Relaxed crystal structures

ScFe10Si2 (Immm), relaxed in r2SCAN:
{"group": "Immm", "cell": {"a": 4.756, "b": 8.227, "c": 8.303}, "sites": [["Sc", "2a", 0, 0, 0], ["Fe", "4g", 0, 0.3523, 0], ["Fe", "4h", 0, 0.2964, 0.5], ["Fe", "4i", 0, 0, 0.3581], ["Fe", "8k", 0.25, 0.25, 0.25], ["Si", "4j", 0.5, 0, 0.2291]]}

HfZr2Fe9 (R-3m), relaxed in r2SCAN:
{"group": "R-3m", "cell": {"a": 4.954, "c": 23.991}, "sites": [["Hf", "3a", 0, 0, 0], ["Zr", "6c", 0, 0, 0.1416], ["Fe", "3b", 0, 0, 0.5], ["Fe", "6c", 0, 0, 0.333], ["Fe", "18h", 0.166, 0.834, 0.2504]]}

ZrFe3 (P63/mmc), relaxed in r2SCAN:
{"group": "P6_3/mmc", "cell": {"a": 5.37, "c": 4.599}, "sites": [["Fe", "6h", 0.8491, 0.6982, 0.25], ["Zr", "2c", "1/3", "2/3", 0.25]]}

HfZr2Fe9 (P3m1), relaxed in r2SCAN:
{"group": "P3m1", "cell": {"a": 4.94, "c": 8.05}, "sites": [["Fe", "1b", "1/3", "2/3", 0.063], ["Zr", "1b", "1/3", "2/3", 0.4299], ["Hf", "1c", "2/3", "1/3", 0.5684], ["Zr", "1c", "2/3", "1/3", 0.9541], ["Fe", "1a", 0, 0, 0.0082], ["Fe", "1a", 0, 0, 0.5094], ["Fe", "3d", 0.8327, 0.1673, 0.2541], ["Fe", "3d", 0.1688, 0.8312, 0.7597]]}
